Relaxed structures: Fm-3m ThO2(111) on P3121 BaZnO2(10-10)

6 cells of ThO2(111) on 2 of BaZnO2(10-10), with [1-21] along [0001]; the film is strained by −1.1% and −2.1% in the plane and +1.9% along its normal. The learned potential PET-MAD placed the film on the substrate, for up to three pairs of terminations. DFT then relaxed up to 6 Å on each side of the interface, with the rest of the substrate held and the rest of the film rigid, and the same atoms of each slab alone.

The interface (24 Ba, 120 O, 36 Th and 24 Zn atoms), relaxed in r2SCAN+rVV10:
204
Lattice="0 6.7012 0 -11.7255 0 0 0 0 53.76" pbc="T T F"
Ba -10.751 6.277 7.22
Ba -4.889 6.277 7.22
O -7.195 0.009 7.704
O -1.333 0.009 7.704
O -9.625 4.282 8.204
O -3.762 4.282 8.204
Ba -7.984 2.219 8.847
Ba -2.122 2.219 8.847
Zn -8.244 5.579 8.805
Zn -2.381 5.579 8.805
O -9.693 0.324 9.423
O -3.83 0.324 9.423
O -7.486 4.763 10.386
O -1.623 4.763 10.386
Ba -10.692 4.463 10.604
Ba -4.829 4.463 10.604
Zn -10.542 1.115 10.944
Zn -4.679 1.115 10.944
O -6.381 1.979 10.968
O -0.518 1.979 10.968
O -9.287 2.486 11.741
O -3.425 2.486 11.741
Zn -7.574 3.363 11.803
Zn -1.711 3.363 11.803
Ba -7.784 0.011 12.164
Ba -1.921 0.011 12.164
O -10.413 6.441 12.413
O -4.55 6.441 12.413
O -6.682 4.189 13.286
O -0.819 4.189 13.286
Ba -10.821 2.234 13.918
Ba -4.959 2.234 13.918
Zn -11.225 5.584 13.918
Zn -5.362 5.584 13.918
O -6.682 0.278 14.55
O -0.819 0.278 14.55
O -10.398 4.746 15.431
O -4.535 4.746 15.431
Ba -7.78 4.467 15.674
Ba -1.918 4.467 15.674
Zn -7.579 1.117 16.023
Zn -1.716 1.117 16.023
O -9.303 1.955 16.064
O -3.44 1.955 16.064
O -6.371 2.512 16.85
O -0.509 2.512 16.85
Zn -10.51 3.351 16.891
Zn -4.647 3.351 16.891
Ba -10.712 0 17.24
Ba -4.849 0 17.24
O -7.466 6.423 17.482
O -1.604 6.423 17.482
O -9.613 4.189 18.363
O -3.75 4.189 18.363
Ba -7.89 2.234 18.995
Ba -2.027 2.234 18.995
Zn -8.293 5.584 18.995
Zn -2.43 5.584 18.995
O -9.613 0.278 19.628
O -3.75 0.278 19.628
O -7.466 4.746 20.509
O -1.604 4.746 20.509
Ba -10.712 4.467 20.751
Ba -4.849 4.467 20.751
Zn -10.51 1.117 21.1
Zn -4.647 1.117 21.1
O -6.371 1.955 21.141
O -0.509 1.955 21.141
O -9.284 2.505 21.869
O -3.427 2.498 21.919
Zn -7.573 3.357 21.962
Zn -1.717 3.358 21.977
Ba -1.924 6.664 22.347
Ba -7.763 0.045 22.379
O -4.533 6.452 22.545
O -10.47 6.45 22.586
O -6.548 4.141 23.373
O -0.88 4.227 23.473
Ba -10.892 2.146 23.978
Ba -4.88 2.152 24.045
Zn -5.218 5.542 24.082
Zn -11.221 5.574 24.102
O -6.545 0.14 24.793
O -1.045 0.252 24.894
O -4.191 4.51 25.289
O -10.316 4.606 25.422
O -8.938 1.935 25.544
Ba -7.776 4.592 25.596
Ba -1.672 4.571 26.004
Zn -7.378 1.089 26.251
Zn -1.54 1.384 26.312
Zn -10.032 3.075 26.617
Zn -4.742 3.466 26.756
O -3.076 2.379 26.886
O -6.514 2.707 26.903
O -0.05 2.417 26.994
O -7.275 0.241 28.223
O -9.169 3.738 28.301
O -5.032 3.87 28.639
O -11.111 0.236 28.725
O -3.197 0.206 28.662
O -1.383 3.841 28.75
Th -7.161 2.597 29.193
Th -11.162 2.534 29.328
Th -3.205 2.55 29.352
Th -9.168 5.94 29.379
Th -5.168 5.968 29.439
Th -1.303 5.917 29.593
O -9.065 1.504 30.108
O -5.285 1.496 30.108
O -7.195 4.793 30.131
O -1.31 1.498 30.271
O -11.012 4.729 30.286
O -3.286 4.823 30.383
O -7.165 2.584 31.808
O -9.106 5.95 31.776
O -5.263 5.961 31.798
O -11.066 2.526 31.852
O -3.287 2.527 31.85
O -1.278 5.925 31.901
Th -9.111 1.465 32.63
Th -7.178 4.801 32.632
Th -5.237 1.474 32.655
Th -1.303 1.466 32.703
Th -11.052 4.786 32.678
Th -3.279 4.792 32.691
O -11.053 0.325 33.506
O -7.178 0.339 33.488
O -3.281 0.328 33.504
O -9.111 3.702 33.484
O -5.233 3.706 33.491
O -1.306 3.687 33.504
O -9.126 1.445 35.113
O -5.217 1.445 35.113
O -1.308 1.445 35.113
O -11.08 4.796 35.113
O -7.171 4.796 35.113
O -3.263 4.796 35.113
Th -11.08 0.332 35.947
Th -7.171 0.332 35.947
Th -3.263 0.332 35.947
Th -9.126 3.683 35.947
Th -5.217 3.683 35.947
Th -1.308 3.683 35.947
O -11.08 2.571 36.78
O -7.171 2.571 36.78
O -3.263 2.571 36.78
O -9.126 5.921 36.78
O -5.217 5.921 36.78
O -1.309 5.921 36.78
O -11.08 0.328 38.401
O -7.171 0.328 38.401
O -3.263 0.328 38.401
O -9.126 3.679 38.401
O -5.217 3.679 38.401
O -1.308 3.679 38.401
Th -11.08 2.566 39.235
Th -7.171 2.566 39.235
Th -3.263 2.566 39.235
Th -9.126 5.917 39.235
Th -5.217 5.917 39.235
Th -1.308 5.917 39.235
O -9.126 1.454 40.068
O -5.217 1.454 40.068
O -1.309 1.454 40.068
O -11.08 4.804 40.068
O -7.171 4.804 40.068
O -3.263 4.804 40.068
O -11.08 2.562 41.689
O -7.171 2.562 41.689
O -3.263 2.562 41.689
O -9.126 5.912 41.689
O -5.217 5.912 41.689
O -1.308 5.912 41.689
Th -9.127 1.446 42.534
Th -5.218 1.446 42.534
Th -1.31 1.446 42.534
Th -11.081 4.797 42.534
Th -7.173 4.797 42.534
Th -3.264 4.797 42.534
O -11.08 0.333 43.376
O -7.171 0.333 43.376
O -3.263 0.333 43.376
O -9.125 3.684 43.376
O -5.217 3.684 43.376
O -1.308 3.684 43.376
O -9.126 1.437 44.893
O -5.218 1.437 44.893
O -1.309 1.437 44.893
O -11.08 4.787 44.893
O -7.172 4.787 44.893
O -3.263 4.787 44.893
Th -11.081 0.321 45.757
Th -7.173 0.321 45.757
Th -3.264 0.321 45.757
Th -9.127 3.671 45.757
Th -5.219 3.671 45.757
Th -1.31 3.671 45.757
O -11.084 2.553 46.534
O -7.175 2.553 46.534
O -3.267 2.553 46.534
O -9.129 5.903 46.534
O -5.221 5.903 46.534
O -1.312 5.903 46.534

The strained slab of Fm-3m ThO2(111) alone (72 O and 36 Th atoms), relaxed in r2SCAN+rVV10:
108
Lattice="0 6.7012 0 -11.7255 0 0 0 0 32" pbc="T T F"
O -11.087 0.344 7.029
O -7.178 0.344 7.029
O -3.27 0.344 7.029
O -9.133 3.695 7.029
O -5.224 3.695 7.029
O -1.316 3.695 7.029
Th -11.087 2.574 7.823
Th -7.178 2.574 7.823
Th -3.27 2.574 7.823
Th -9.133 5.925 7.823
Th -5.224 5.925 7.823
Th -1.316 5.925 7.823
O -9.133 1.46 8.668
O -5.224 1.46 8.668
O -1.316 1.46 8.668
O -11.087 4.81 8.668
O -7.178 4.81 8.668
O -3.27 4.81 8.668
O -11.088 2.565 10.229
O -7.179 2.565 10.229
O -3.271 2.565 10.229
O -9.133 5.915 10.229
O -5.225 5.915 10.229
O -1.316 5.915 10.229
Th -9.133 1.45 11.072
Th -5.225 1.45 11.072
Th -1.316 1.45 11.072
Th -11.088 4.8 11.072
Th -7.179 4.8 11.072
Th -3.271 4.8 11.072
O -11.088 0.335 11.906
O -7.179 0.335 11.906
O -3.271 0.335 11.906
O -9.133 3.685 11.906
O -5.225 3.685 11.906
O -1.317 3.685 11.906
O -9.135 1.439 13.523
O -5.226 1.439 13.523
O -1.318 1.439 13.523
O -11.089 4.79 13.523
O -7.18 4.79 13.523
O -3.272 4.79 13.523
Th -11.089 0.326 14.357
Th -7.18 0.326 14.357
Th -3.272 0.326 14.357
Th -9.135 3.677 14.357
Th -5.226 3.677 14.357
Th -1.318 3.677 14.357
O -11.089 2.565 15.19
O -7.181 2.565 15.19
O -3.272 2.565 15.19
O -9.135 5.915 15.19
O -5.226 5.915 15.19
O -1.318 5.915 15.19
O -11.089 0.322 16.811
O -7.18 0.322 16.811
O -3.272 0.322 16.811
O -9.135 3.673 16.811
O -5.226 3.673 16.811
O -1.318 3.673 16.811
Th -11.089 2.56 17.645
Th -7.18 2.56 17.645
Th -3.272 2.56 17.645
Th -9.135 5.911 17.645
Th -5.226 5.911 17.645
Th -1.318 5.911 17.645
O -9.135 1.448 18.477
O -5.226 1.448 18.477
O -1.318 1.448 18.477
O -11.089 4.798 18.477
O -7.181 4.798 18.477
O -3.272 4.798 18.477
O -11.089 2.556 20.098
O -7.18 2.556 20.098
O -3.272 2.556 20.098
O -9.135 5.907 20.098
O -5.226 5.907 20.098
O -1.318 5.907 20.098
Th -9.136 1.44 20.944
Th -5.227 1.44 20.944
Th -1.319 1.44 20.944
Th -11.09 4.791 20.944
Th -7.182 4.791 20.944
Th -3.273 4.791 20.944
O -11.089 0.327 21.786
O -7.18 0.327 21.786
O -3.272 0.327 21.786
O -9.134 3.678 21.786
O -5.226 3.678 21.786
O -1.317 3.678 21.786
O -9.135 1.431 23.303
O -5.227 1.431 23.303
O -1.318 1.431 23.303
O -11.089 4.781 23.303
O -7.181 4.781 23.303
O -3.272 4.781 23.303
Th -11.091 0.315 24.167
Th -7.182 0.315 24.167
Th -3.273 0.315 24.167
Th -9.136 3.666 24.167
Th -5.228 3.666 24.167
Th -1.319 3.666 24.167
O -11.093 2.547 24.943
O -7.184 2.547 24.943
O -3.276 2.547 24.943
O -9.139 5.897 24.943
O -5.23 5.897 24.943
O -1.321 5.897 24.943

The interface (24 Ba, 120 O, 36 Th and 24 Zn atoms), relaxed in r2SCAN+rVV10:
204
Lattice="0 6.7012 0 -11.7255 0 0 0 0 53.76" pbc="T T F"
Ba -10.864 4.152 7.428
Ba -5.002 4.152 7.428
O -7.496 4.737 7.467
O -1.633 4.737 7.467
O -6.314 1.936 8.127
O -0.451 1.936 8.127
Zn -10.633 1.004 8.396
Zn -4.771 1.004 8.396
Zn -7.667 3.288 8.7
Zn -1.804 3.288 8.7
O -9.308 2.29 8.884
O -3.445 2.29 8.884
Ba -7.765 6.571 9.095
Ba -1.903 6.571 9.095
O -10.425 6.035 9.206
O -4.562 6.035 9.206
O -6.777 4.135 10.342
O -0.915 4.135 10.342
Zn -11.28 5.524 10.895
Zn -5.418 5.524 10.895
Ba -10.883 2.341 11.034
Ba -5.021 2.341 11.034
O -6.596 0.277 11.588
O -0.734 0.277 11.588
O -10.398 4.746 12.441
O -4.535 4.746 12.441
Ba -7.78 4.467 12.683
Ba -1.918 4.467 12.683
Zn -7.579 1.117 13.032
Zn -1.716 1.117 13.032
O -9.303 1.955 13.073
O -3.44 1.955 13.073
O -6.371 2.512 13.859
O -0.509 2.512 13.859
Zn -10.51 3.351 13.9
Zn -4.647 3.351 13.9
Ba -10.712 0 14.249
Ba -4.849 0 14.249
O -7.466 6.423 14.492
O -1.604 6.423 14.492
O -9.613 4.189 15.373
O -3.75 4.189 15.373
Ba -7.89 2.234 16.005
Ba -2.027 2.234 16.005
Zn -8.293 5.584 16.005
Zn -2.43 5.584 16.005
O -9.613 0.278 16.637
O -3.75 0.278 16.637
O -7.466 4.746 17.518
O -1.604 4.746 17.518
Ba -10.712 4.467 17.761
Ba -4.849 4.467 17.761
Zn -10.51 1.117 18.11
Zn -4.647 1.117 18.11
O -6.371 1.955 18.151
O -0.509 1.955 18.151
O -9.303 2.512 18.937
O -3.44 2.512 18.937
Zn -7.579 3.351 18.977
Zn -1.716 3.351 18.977
Ba -7.78 0 19.327
Ba -1.918 0 19.327
O -10.398 6.423 19.569
O -4.535 6.423 19.569
O -6.682 4.189 20.45
O -0.819 4.189 20.45
Ba -10.821 2.234 21.082
Ba -4.959 2.234 21.082
Zn -11.225 5.584 21.082
Zn -5.362 5.584 21.082
O -6.693 0.248 21.686
O -0.816 0.279 21.767
O -4.4 4.737 22.464
O -10.511 4.76 22.681
Ba -7.877 4.545 22.801
Ba -1.823 4.517 22.945
Zn -7.632 1.137 23.074
Zn -1.621 1.128 23.262
O -9.347 1.901 23.289
O -3.343 1.997 23.256
O -6.335 2.564 23.721
Zn -4.641 3.412 23.932
Ba -4.894 0.006 24.172
O -0.448 2.514 24.178
Zn -10.444 3.345 24.153
O -7.4 6.499 24.573
Ba -10.7 6.664 24.711
O -1.693 6.544 24.905
O -3.665 4.272 25.322
O -9.179 4.209 25.372
Ba -7.647 2.248 25.958
Ba -2.338 2.248 25.989
Zn -8.072 5.626 26.181
Zn -2.925 5.773 26.247
O -4.329 0.479 26.658
O -9.184 0.413 26.801
O -7.005 5.609 27.954
O -2.757 5.604 28.199
O -1.114 2.453 28.35
O -8.871 2.624 28.444
O -5.026 2.613 28.372
O -11.012 5.735 28.445
Th -4.99 0.274 28.79
Th -8.978 0.26 29.023
Th -10.855 3.598 29.218
Th -1.069 0.189 29.278
Th -6.94 3.623 29.27
Th -3.075 3.566 29.298
O -6.916 1.236 29.846
O -3.115 1.25 29.935
O -10.862 1.346 30.006
O -8.889 4.787 30.04
O -4.975 4.842 29.974
O -1.127 4.651 30.135
O -1.101 0.251 31.621
O -3.095 3.55 31.614
O -10.842 3.589 31.601
O -6.934 3.573 31.586
O -8.908 0.279 31.661
O -5.013 0.259 31.731
Th -6.947 1.33 32.425
Th -8.914 4.733 32.45
Th -3.095 1.331 32.463
Th -10.838 1.362 32.461
Th -5.009 4.741 32.461
Th -1.089 4.69 32.487
O -8.906 2.496 33.286
O -5.011 2.495 33.3
O -1.096 2.474 33.284
O -10.873 5.816 33.285
O -6.969 5.802 33.287
O -3.037 5.8 33.29
O -10.868 1.365 34.904
O -6.959 1.365 34.904
O -3.051 1.365 34.904
O -8.914 4.716 34.904
O -5.005 4.716 34.904
O -1.097 4.716 34.904
Th -8.914 2.478 35.738
Th -5.005 2.478 35.738
Th -1.097 2.478 35.738
Th -10.868 5.829 35.738
Th -6.959 5.829 35.738
Th -3.051 5.829 35.738
O -8.914 0.24 36.571
O -5.005 0.24 36.571
O -1.097 0.24 36.571
O -10.868 3.59 36.571
O -6.96 3.59 36.571
O -3.051 3.59 36.571
O -8.914 2.482 38.192
O -5.005 2.482 38.192
O -1.097 2.482 38.192
O -10.868 5.833 38.192
O -6.959 5.833 38.192
O -3.051 5.833 38.192
Th -8.914 0.244 39.025
Th -5.005 0.244 39.025
Th -1.097 0.244 39.025
Th -10.868 3.595 39.025
Th -6.959 3.595 39.025
Th -3.051 3.595 39.025
O -10.868 1.356 39.858
O -6.96 1.356 39.858
O -3.051 1.356 39.858
O -8.914 4.707 39.858
O -5.005 4.707 39.858
O -1.097 4.707 39.858
O -8.914 0.248 41.479
O -5.005 0.248 41.479
O -1.097 0.248 41.479
O -10.868 3.599 41.479
O -6.959 3.599 41.479
O -3.051 3.599 41.479
Th -10.869 1.364 42.325
Th -6.961 1.364 42.325
Th -3.052 1.364 42.325
Th -8.915 4.714 42.325
Th -5.006 4.714 42.325
Th -1.098 4.714 42.325
O -8.914 2.477 43.167
O -5.005 2.477 43.167
O -1.097 2.477 43.167
O -10.868 5.828 43.167
O -6.959 5.828 43.167
O -3.051 5.828 43.167
O -10.868 1.374 44.684
O -6.96 1.374 44.684
O -3.051 1.374 44.684
O -8.914 4.724 44.684
O -5.006 4.724 44.684
O -1.097 4.724 44.684
Th -8.915 2.489 45.548
Th -5.007 2.489 45.548
Th -1.098 2.489 45.548
Th -10.87 5.84 45.548
Th -6.961 5.84 45.548
Th -3.053 5.84 45.548
O -8.918 0.258 46.324
O -5.009 0.258 46.324
O -1.101 0.258 46.324
O -10.872 3.608 46.324
O -6.963 3.608 46.324
O -3.055 3.608 46.324

The interface (24 Ba, 120 O, 36 Th and 24 Zn atoms), relaxed in r2SCAN+rVV10:
204
Lattice="0 6.7012 0 -11.7255 0 0 0 0 53.76" pbc="T T F"
O -6.508 1.656 7.103
O -0.645 1.656 7.103
Zn -10.591 1.402 7.379
Zn -4.728 1.402 7.379
Zn -7.434 2.989 8.035
Zn -1.572 2.989 8.035
O -9.21 2.436 8.081
O -3.348 2.436 8.081
Ba -7.829 6.457 8.201
Ba -1.966 6.457 8.201
O -10.328 6.549 8.594
O -4.465 6.549 8.594
O -6.747 4.204 9.292
O -0.884 4.204 9.292
Zn -11.223 5.571 9.932
Zn -5.36 5.571 9.932
Ba -10.813 2.254 10.14
Ba -4.95 2.254 10.14
O -6.766 0.233 10.623
O -0.903 0.233 10.623
O -10.477 4.733 11.518
O -4.614 4.733 11.518
Ba -7.785 4.493 11.745
Ba -1.923 4.493 11.745
Zn -7.579 1.11 12.118
Zn -1.716 1.11 12.118
O -9.303 1.955 12.181
O -3.44 1.955 12.181
O -6.371 2.512 12.967
O -0.509 2.512 12.967
Zn -10.51 3.351 13.008
Zn -4.647 3.351 13.008
Ba -10.712 0 13.357
Ba -4.849 0 13.357
O -7.466 6.423 13.599
O -1.604 6.423 13.599
O -9.613 4.189 14.48
O -3.75 4.189 14.48
Ba -7.89 2.234 15.113
Ba -2.027 2.234 15.113
Zn -8.293 5.584 15.113
Zn -2.43 5.584 15.113
O -9.613 0.278 15.745
O -3.75 0.278 15.745
O -7.466 4.746 16.626
O -1.604 4.746 16.626
Ba -10.712 4.467 16.868
Ba -4.849 4.467 16.868
Zn -10.51 1.117 17.218
Zn -4.647 1.117 17.218
O -6.371 1.955 17.258
O -0.509 1.955 17.258
O -9.303 2.512 18.044
O -3.44 2.512 18.044
Zn -7.579 3.351 18.085
Zn -1.716 3.351 18.085
Ba -7.78 0 18.434
Ba -1.918 0 18.434
O -10.398 6.423 18.677
O -4.535 6.423 18.677
O -6.682 4.189 19.558
O -0.819 4.189 19.558
Ba -10.821 2.234 20.19
Ba -4.959 2.234 20.19
Zn -11.225 5.584 20.19
Zn -5.362 5.584 20.19
O -6.682 0.278 20.822
O -0.819 0.278 20.822
O -4.486 4.63 21.572
O -10.369 4.745 21.686
Ba -7.719 4.421 22.006
Ba -1.869 4.433 22.01
O -3.297 1.901 22.326
O -9.221 2.002 22.278
Zn -7.518 1.106 22.355
Zn -1.554 1.063 22.463
O -6.322 2.476 23.134
Zn -4.6 3.282 23.082
Zn -10.471 3.353 23.126
Ba -4.846 0.019 23.258
O -0.446 2.51 23.28
Ba -10.408 0.033 23.383
O -7.513 6.407 23.862
O -1.171 6.324 23.957
O -3.661 4.317 24.344
O -9.544 4.186 24.57
Zn -2.516 5.766 25.22
Ba -8.023 2.139 25.437
O -3.845 0.47 25.488
Ba -2.21 2.33 25.456
Zn -8.245 5.47 25.514
Ba -11.4 5.021 26.127
O -9.398 0.102 26.363
Ba -5.022 5.068 26.414
O -7.31 4.19 26.624
O -2.208 4.607 26.738
O -9.266 2.751 28.201
O -5.072 2.873 28.221
O -1.152 2.613 28.282
O -7.022 6.339 28.291
O -11.19 6.043 28.414
O -3.313 6.265 28.569
Th -9.137 0.525 28.876
Th -7.176 3.97 29.015
Th -3.157 3.967 29.13
Th -1.312 0.534 29.282
Th -5.199 0.69 29.252
Th -11.04 3.802 29.332
O -7.2 1.797 29.921
O -9.079 5.032 29.893
O -5.238 5.023 29.96
O -11.025 1.607 30.051
O -3.199 1.798 30.064
O -1.281 4.941 30.071
O -9.079 0.559 31.603
O -5.212 0.617 31.578
O -1.293 0.557 31.621
O -11.022 3.907 31.622
O -7.172 3.958 31.606
O -3.254 3.972 31.63
Th -7.184 1.724 32.403
Th -5.213 5.046 32.402
Th -9.065 5.073 32.427
Th -11.02 1.656 32.461
Th -3.249 1.727 32.461
Th -1.308 5.036 32.48
O -9.104 2.811 33.274
O -5.205 2.821 33.26
O -1.28 2.805 33.272
O -11.056 6.15 33.278
O -7.14 6.18 33.267
O -3.252 6.183 33.273
O -11.058 1.71 34.887
O -7.15 1.71 34.887
O -3.241 1.71 34.887
O -9.104 5.061 34.887
O -5.196 5.061 34.887
O -1.287 5.061 34.887
Th -9.104 2.823 35.721
Th -5.196 2.823 35.721
Th -1.287 2.823 35.721
Th -11.058 6.174 35.721
Th -7.15 6.174 35.721
Th -3.241 6.174 35.721
O -9.104 0.585 36.554
O -5.196 0.585 36.554
O -1.287 0.585 36.554
O -11.059 3.935 36.554
O -7.15 3.935 36.554
O -3.242 3.935 36.554
O -9.104 2.827 38.174
O -5.196 2.827 38.174
O -1.287 2.827 38.174
O -11.058 6.178 38.174
O -7.15 6.178 38.174
O -3.241 6.178 38.174
Th -9.104 0.589 39.008
Th -5.196 0.589 39.008
Th -1.287 0.589 39.008
Th -11.058 3.94 39.008
Th -7.15 3.94 39.008
Th -3.241 3.94 39.008
O -11.059 1.702 39.841
O -7.15 1.702 39.841
O -3.242 1.702 39.841
O -9.104 5.052 39.841
O -5.196 5.052 39.841
O -1.287 5.052 39.841
O -9.104 0.593 41.462
O -5.196 0.593 41.462
O -1.287 0.593 41.462
O -11.058 3.944 41.462
O -7.15 3.944 41.462
O -3.241 3.944 41.462
Th -11.06 1.709 42.307
Th -7.151 1.709 42.307
Th -3.243 1.709 42.307
Th -9.105 5.06 42.307
Th -5.197 5.06 42.307
Th -1.288 5.06 42.307
O -9.104 2.822 43.149
O -5.196 2.822 43.149
O -1.287 2.822 43.149
O -11.058 6.173 43.149
O -7.15 6.173 43.149
O -3.241 6.173 43.149
O -11.059 1.719 44.666
O -7.151 1.719 44.666
O -3.242 1.719 44.666
O -9.105 5.069 44.666
O -5.196 5.069 44.666
O -1.288 5.069 44.666
Th -9.106 2.834 45.531
Th -5.197 2.834 45.531
Th -1.289 2.834 45.531
Th -11.06 6.185 45.531
Th -7.152 6.185 45.531
Th -3.243 6.185 45.531
O -9.108 0.603 46.307
O -5.2 0.603 46.307
O -1.291 0.603 46.307
O -11.062 3.953 46.307
O -7.154 3.953 46.307
O -3.245 3.953 46.307
